Relaxed crystal structures

CoGaSe3 (R-3m), relaxed in r2SCAN+rVV10:
{"group": "R-3m", "cell": {"a": 3.567, "c": 52.256}, "sites": [["Co", "6c", 0, 0, 0.0474], ["Ga", "6c", 0, 0, 0.223], ["Se", "6c", 0, 0, 0.1349], ["Se", "6c", 0, 0, 0.3081], ["Se", "6c", 0, 0, 0.4068]]}

CoGaSe3 (C2/m), relaxed in r2SCAN+rVV10:
{"group": "C2/m", "cell": {"a": 15.246, "b": 3.682, "c": 7.135, "beta": 101.18}, "sites": [["Co", "4i", 0.1693, 0.5, 0.3331], ["Ga", "4i", 0.0861, 0, 0.8285], ["Se", "4i", 0.1903, 0, 0.1277], ["Se", "4i", 0.1743, 0, 0.5572], ["Se", "4i", 0.0082, 0.5, 0.2639]]}

CoGaSe3 (P-3m1), relaxed in r2SCAN+rVV10:
{"group": "P-3m1", "cell": {"a": 3.659, "c": 17.629}, "sites": [["Co", "2c", 0, 0, 0.143], ["Ga", "2d", "2/3", "1/3", 0.3397], ["Se", "2d", "1/3", "2/3", 0.0737], ["Se", "2d", "2/3", "1/3", 0.2055], ["Se", "2d", "1/3", "2/3", 0.4068]]}

CoGaSe3 (P21), relaxed in r2SCAN+rVV10:
{"group": "P2_1", "cell": {"a": 5.578, "b": 5.554, "c": 28.9, "beta": 85.9}, "sites": [["Co", "2a", 0.7446, 0, 0.0001], ["Se", "2a", 0.6275, 0.6176, 0.0241], ["Se", "2a", 0.11, 0.8799, 0.0247], ["Se", "2a", 0.5942, 0.07, 0.0801], ["Se", "2a", 0.1921, 0.4378, 0.0824], ["Ga", "2a", 0.8727, 0.2446, 0.1308], ["Co", "2a", 0.3852, 0.7504, 0.1226], ["Se", "2a", 0.6115, 0.5192, 0.1742], ["Se", "2a", 0.1262, 0.9918, 0.1739], ["Co", "2a", 0.8539, 0.7532, 0.2204], ["Se", "2a", 0.5772, 0.0168, 0.2626], ["Se", "2a", 0.0995, 0.4915, 0.2627], ["Ga", "2a", 0.8193, 0.2544, 0.3129], ["Ga", "2a", 0.3196, 0.7545, 0.3126], ["Se", "2a", 0.5612, 0.5155, 0.3628], ["Se", "2a", 0.0406, -0.0066, 0.3628], ["Co", "2a", 0.2844, 0.2549, 0.4063], ["Se", "2a", 0.5285, -0.0055, 0.4499], ["Se", "2a", 0.0084, 0.5151, 0.4499], ["Ga", "2a", 0.7499, 0.2547, 0.5]]}

CoGaSe3 (P3m1), relaxed in r2SCAN+rVV10:
{"group": "P3m1", "cell": {"a": 3.59, "c": 18.186}, "sites": [["Se", "1b", "1/3", "2/3", 0], ["Co", "1a", 0, 0, 0.0625], ["Se", "1c", "2/3", "1/3", 0.1289], ["Se", "1b", "1/3", "2/3", 0.2698], ["Co", "1a", 0, 0, 0.3362], ["Se", "1c", "2/3", "1/3", 0.3986], ["Se", "1a", 0, 0, 0.5633], ["Ga", "1b", "1/3", "2/3", 0.631], ["Ga", "1b", "1/3", "2/3", 0.7643], ["Se", "1a", 0, 0, 0.8322]]}

CoGaSe3 (P1), relaxed in r2SCAN+rVV10:
{"group": "P1", "cell": {"a": 5.642, "b": 5.649, "c": 55.256, "alpha": 87.73, "beta": 90.12, "gamma": 90.02}, "sites": [["Co", "1a", 0, 0, 0], ["Co", "1a", 0.5197, 0.5036, -0.0007], ["Co", "1a", 0.5098, 0.0141, 0.9464], ["Co", "1a", 0.0102, 0.5135, 0.9462], ["Co", "1a", 0.5032, 0.5299, 0.8928], ["Co", "1a", 0.0169, 0.0257, 0.8931], ["Co", "1a", 0.7503, 0.6738, 0.0646], ["Co", "1a", 0.2501, 0.1304, 0.1619], ["Co", "1a", 0.7522, 0.5938, 0.2572], ["Co", "1a", 0.2542, 0.0569, 0.3528], ["Co", "1a", 0.7562, 0.5199, 0.4482], ["Co", "1a", 0.2582, 0.9829, 0.5437], ["Co", "1a", 0.7601, 0.4459, 0.6391], ["Co", "1a", 0.262, 0.9089, 0.7345], ["Co", "1a", 0.7586, 0.3807, 0.8273], ["Co", "1a", 0.2637, 0.8734, 0.831], ["Ga", "1a", 0.2323, 0.1582, 0.0669], ["Ga", "1a", 0.7474, 0.1498, 0.1142], ["Ga", "1a", 0.7503, 0.6307, 0.1617], ["Ga", "1a", 0.2513, 0.6121, 0.2096], ["Ga", "1a", 0.2522, 0.0937, 0.2573], ["Ga", "1a", 0.7532, 0.0753, 0.3051], ["Ga", "1a", 0.7542, 0.5569, 0.3528], ["Ga", "1a", 0.2552, 0.5384, 0.4006], ["Ga", "1a", 0.2562, 0.0199, 0.4483], ["Ga", "1a", 0.7571, 0.0014, 0.496], ["Ga", "1a", 0.7581, 0.4829, 0.5437], ["Ga", "1a", 0.259, 0.4644, 0.5915], ["Ga", "1a", 0.2601, 0.9459, 0.6392], ["Ga", "1a", 0.7609, 0.9273, 0.687], ["Ga", "1a", 0.762, 0.4089, 0.7346], ["Ga", "1a", 0.2623, 0.3905, 0.7819], ["Se", "1a", 0.6263, 0.8716, 0.0133], ["Se", "1a", 0.8978, 0.3699, 0.013], ["Se", "1a", 0.1378, 0.6266, 0.9873], ["Se", "1a", 0.3836, 0.1279, 0.988], ["Se", "1a", 0.6317, 0.6313, 0.9596], ["Se", "1a", 0.8891, 0.1308, 0.9598], ["Se", "1a", 0.3901, 0.3975, 0.933], ["Se", "1a", 0.1301, 0.8974, 0.9331], ["Se", "1a", 0.634, 0.9046, 0.905], ["Se", "1a", 0.8838, 0.3992, 0.9048], ["Se", "1a", 0.13, 0.6544, 0.8795], ["Se", "1a", 0.3901, 0.162, 0.8793], ["Se", "1a", 0.0812, 0.8576, 0.0418], ["Se", "1a", 0.5009, 0.4, 0.0432], ["Se", "1a", 0.586, 0.6621, 0.8511], ["Se", "1a", 0.9458, 0.0833, 0.85], ["Se", "1a", 0.4976, 0.8966, 0.0909], ["Se", "1a", 0.0026, 0.4194, 0.0912], ["Se", "1a", 0.0097, 0.8828, 0.1367], ["Se", "1a", 0.4881, 0.399, 0.1368], ["Se", "1a", 0.5096, 0.8801, 0.1868], ["Se", "1a", -0.0081, 0.3619, 0.1868], ["Se", "1a", -0.0077, 0.862, 0.2322], ["Se", "1a", 0.5111, 0.3448, 0.2322], ["Se", "1a", 0.4944, 0.8248, 0.2823], ["Se", "1a", 0.0111, 0.3435, 0.2823], ["Se", "1a", 0.0132, 0.808, 0.3277], ["Se", "1a", 0.4942, 0.3251, 0.3277], ["Se", "1a", 0.5131, 0.8065, 0.3778], ["Se", "1a", -0.0037, 0.2879, 0.3778], ["Se", "1a", -0.0038, 0.7882, 0.4232], ["Se", "1a", 0.5152, 0.2711, 0.4232], ["Se", "1a", 0.4983, 0.7509, 0.4732], ["Se", "1a", 0.0151, 0.2696, 0.4732], ["Se", "1a", 0.0171, 0.7341, 0.5187], ["Se", "1a", 0.4981, 0.2513, 0.5187], ["Se", "1a", 0.517, 0.7326, 0.5687], ["Se", "1a", 0.0002, 0.2138, 0.5687], ["Se", "1a", 0, 0.7142, 0.6141], ["Se", "1a", 0.519, 0.1971, 0.6141], ["Se", "1a", 0.5022, 0.6769, 0.6641], ["Se", "1a", 0.0189, 0.1954, 0.6641], ["Se", "1a", 0.0213, 0.6595, 0.7095], ["Se", "1a", 0.5016, 0.1779, 0.7095], ["Se", "1a", 0.522, 0.6604, 0.7595], ["Se", "1a", 0.0025, 0.1376, 0.7595], ["Se", "1a", 0.0203, 0.6379, 0.8061], ["Se", "1a", 0.5092, 0.1271, 0.806]]}

CoGaSe3 (C2/c), relaxed in r2SCAN+rVV10:
{"group": "C2/c", "cell": {"a": 10.798, "b": 10.799, "c": 18.155, "beta": 82.36}, "sites": [["Ga", "4e", 0, 0.5561, 0.25], ["Ga", "4e", 0, 0.0554, 0.25], ["Ga", "8f", 0.2493, 0.8055, 0.2529], ["Co", "8f", 0.9637, 0.8076, 0.3994], ["Co", "8f", 0.215, 0.0585, 0.3999], ["Se", "8f", 0.1141, 0.671, 0.334], ["Se", "8f", 0.3659, 0.9231, 0.3346], ["Se", "8f", 0.8465, 0.939, 0.3301], ["Se", "8f", 0.0987, 0.1908, 0.3309], ["Se", "8f", 0.8294, 0.6759, 0.4775], ["Se", "8f", 0.079, 0.926, 0.4764]]}

CoGaSe3 (Cmc21), relaxed in r2SCAN+rVV10:
{"group": "Cmc2_1", "cell": {"a": 3.648, "b": 19.539, "c": 11.873}, "sites": [["Co", "4a", 0, 0.4511, 0.247], ["Co", "4a", 0, 0.9069, 0.4957], ["Ga", "4a", 0, 0.6531, 0.2036], ["Ga", "4a", 0, 0.1013, 0.4607], ["Se", "4a", 0, 0.5447, 0.1106], ["Se", "4a", 0, -0.0065, 0.3587], ["Se", "4a", 0, 0.8895, 0.1601], ["Se", "4a", 0, 0.3625, 0.3855], ["Se", "4a", 0, 0.7985, 0.6051], ["Se", "4a", 0, 0.6747, 0.4016]]}

CoGaSe3 (Pmn21), no spin, relaxed in r2SCAN+rVV10:
{"group": "Pmn2_1", "cell": {"a": 3.644, "b": 9.953, "c": 17.591}, "sites": [["Co", "2a", 0, 0.0312, 0.5896], ["Co", "2a", 0, 0.8732, 0.2561], ["Co", "2a", 0, 0.2421, 0.917], ["Ga", "2a", 0, 0.6241, 0.5524], ["Ga", "2a", 0, 0.2726, 0.2215], ["Ga", "2a", 0, 0.8515, 0.8992], ["Se", "2a", 0, 0.8441, 0.4981], ["Se", "2a", 0, 0.0519, 0.1654], ["Se", "2a", 0, 0.0602, 0.8335], ["Se", "2a", 0, 0.8442, 0.0335], ["Se", "2a", 0, 0.2107, 0.6806], ["Se", "2a", 0, 0.6823, 0.3371], ["Se", "2a", 0, 0.4637, 0.9823], ["Se", "2a", 0, 0.5791, 0.6881], ["Se", "2a", 0, 0.2931, 0.3585]]}

CoGaSe3 (Pmc21), relaxed in r2SCAN+rVV10:
{"group": "Pmc2_1", "cell": {"a": 3.647, "b": 9.915, "c": 11.776}, "sites": [["Co", "2b", 0.5, 0.909, 0.247], ["Co", "2a", 0, 0.8149, 0.4958], ["Ga", "2b", 0.5, 0.3134, 0.2025], ["Ga", "2a", 0, 0.2033, 0.4594], ["Se", "2b", 0.5, 0.0958, 0.1137], ["Se", "2a", 0, 0.9897, 0.3604], ["Se", "2a", 0, 0.7877, 0.1602], ["Se", "2b", 0.5, 0.7315, 0.383], ["Se", "2a", 0, 0.5959, 0.5988], ["Se", "2b", 0.5, 0.3511, 0.4044]]}

CoGaSe3 (Cmc21), relaxed in r2SCAN+rVV10:
{"group": "Cmc2_1", "cell": {"a": 3.693, "b": 18.247, "c": 6.014}, "sites": [["Co", "4a", 0, 0.326, 0], ["Ga", "4a", 0, 0.8787, 0.4422], ["Se", "4a", 0, 0.77, 0.2129], ["Se", "4a", 0, 0.8904, 0.8311], ["Se", "4a", 0, 0.433, 0.2502]]}
